Relaxed surfaces of Sc5GeTe4 (I4/m)

Miller indices refer to the conventional cell with roughly a = 9.2 Å, c = 5.8 Å. A slab's termination, or an adsorbate's site, needn't be the most stable one. Unless it was free, the lattice is the bulk crystal's, which may come from another functional.

A (001) slab (3 Ge, 15 Sc and 12 Te atoms), relaxed in RPBE:
30
Lattice="9.3543 0 0 0 9.3543 0 0 0 20.7566" pbc="T T F"
Te 6.533 0.903 7.229
Te 0.903 2.821 7.229
Te 8.452 6.533 7.229
Te 2.821 8.452 7.229
Ge 4.677 4.677 7.423
Sc 3.805 2.13 7.597
Sc 7.224 3.805 7.597
Sc 2.13 5.549 7.597
Sc 5.549 7.224 7.597
Sc 0 0 7.77
Ge 0 0 10.378
Sc 6.809 0.92 10.378
Te 3.832 1.794 10.378
Sc 0.92 2.545 10.378
Te 7.56 3.832 10.378
Sc 4.677 4.677 10.378
Te 1.794 5.522 10.378
Sc 8.435 6.809 10.378
Te 5.522 7.56 10.378
Sc 2.545 8.435 10.378
Sc 0 0 12.986
Sc 3.805 2.13 13.16
Sc 7.224 3.805 13.16
Sc 2.13 5.549 13.16
Sc 5.549 7.224 13.16
Ge 4.677 4.677 13.333
Te 6.533 0.903 13.528
Te 0.903 2.821 13.528
Te 8.452 6.533 13.528
Te 2.821 8.452 13.528

A (001) slab with H added as an adsorbate (3 Ge, 1 H, 15 Sc and 12 Te atoms), relaxed in RPBE with the first 20 atoms held:
31
Lattice="9.3543 0 0 0 9.3543 0 0 0 20.7566" pbc="T T F"
Te 6.533 0.903 5.979
Te 0.903 2.821 5.979
Te 8.452 6.533 5.979
Te 2.821 8.452 5.979
Ge 4.677 4.677 6.173
Sc 3.805 2.13 6.347
Sc 7.224 3.805 6.347
Sc 2.13 5.549 6.347
Sc 5.549 7.224 6.347
Sc 0 0 6.52
Ge 0 0 9.128
Sc 6.809 0.92 9.128
Te 3.832 1.794 9.128
Sc 0.92 2.545 9.128
Te 7.56 3.832 9.128
Sc 4.677 4.677 9.128
Te 1.794 5.522 9.128
Sc 8.435 6.809 9.128
Te 5.522 7.56 9.128
Sc 2.545 8.435 9.128
Sc 0.003 9.339 11.736
Sc 3.817 2.123 11.909
Sc 7.26 3.806 11.909
Sc 5.545 7.227 11.91
Ge 4.71 4.667 12.041
Te 0.895 2.779 12.224
Sc 2.099 5.556 12.169
Te 8.414 6.544 12.232
Te 2.835 8.498 12.223
Te 6.538 0.907 12.253
H 1.872 5.601 13.982

A (001) slab with H added as an adsorbate (3 Ge, 1 H, 15 Sc and 12 Te atoms), relaxed in RPBE with the first 20 atoms held:
31
Lattice="9.3543 0 0 0 9.3543 0 0 0 20.7566" pbc="T T F"
Te 6.533 0.903 5.979
Te 0.903 2.821 5.979
Te 8.452 6.533 5.979
Te 2.821 8.452 5.979
Ge 4.677 4.677 6.173
Sc 3.805 2.13 6.347
Sc 7.224 3.805 6.347
Sc 2.13 5.549 6.347
Sc 5.549 7.224 6.347
Sc 0 0 6.52
Ge 0 0 9.128
Sc 6.809 0.92 9.128
Te 3.832 1.794 9.128
Sc 0.92 2.545 9.128
Te 7.56 3.832 9.128
Sc 4.677 4.677 9.128
Te 1.794 5.522 9.128
Sc 8.435 6.809 9.128
Te 5.522 7.56 9.128
Sc 2.545 8.435 9.128
Sc 9.297 9.288 11.731
Sc 7.312 3.788 11.896
Ge 4.916 4.82 11.93
Sc 5.602 7.349 11.905
Sc 3.756 2.366 11.986
Sc 2.273 5.373 11.985
Te 0.769 2.707 12.203
Te 2.794 8.397 12.228
Te 6.472 0.936 12.267
Te 8.494 6.508 12.263
H 3.185 3.95 13.022
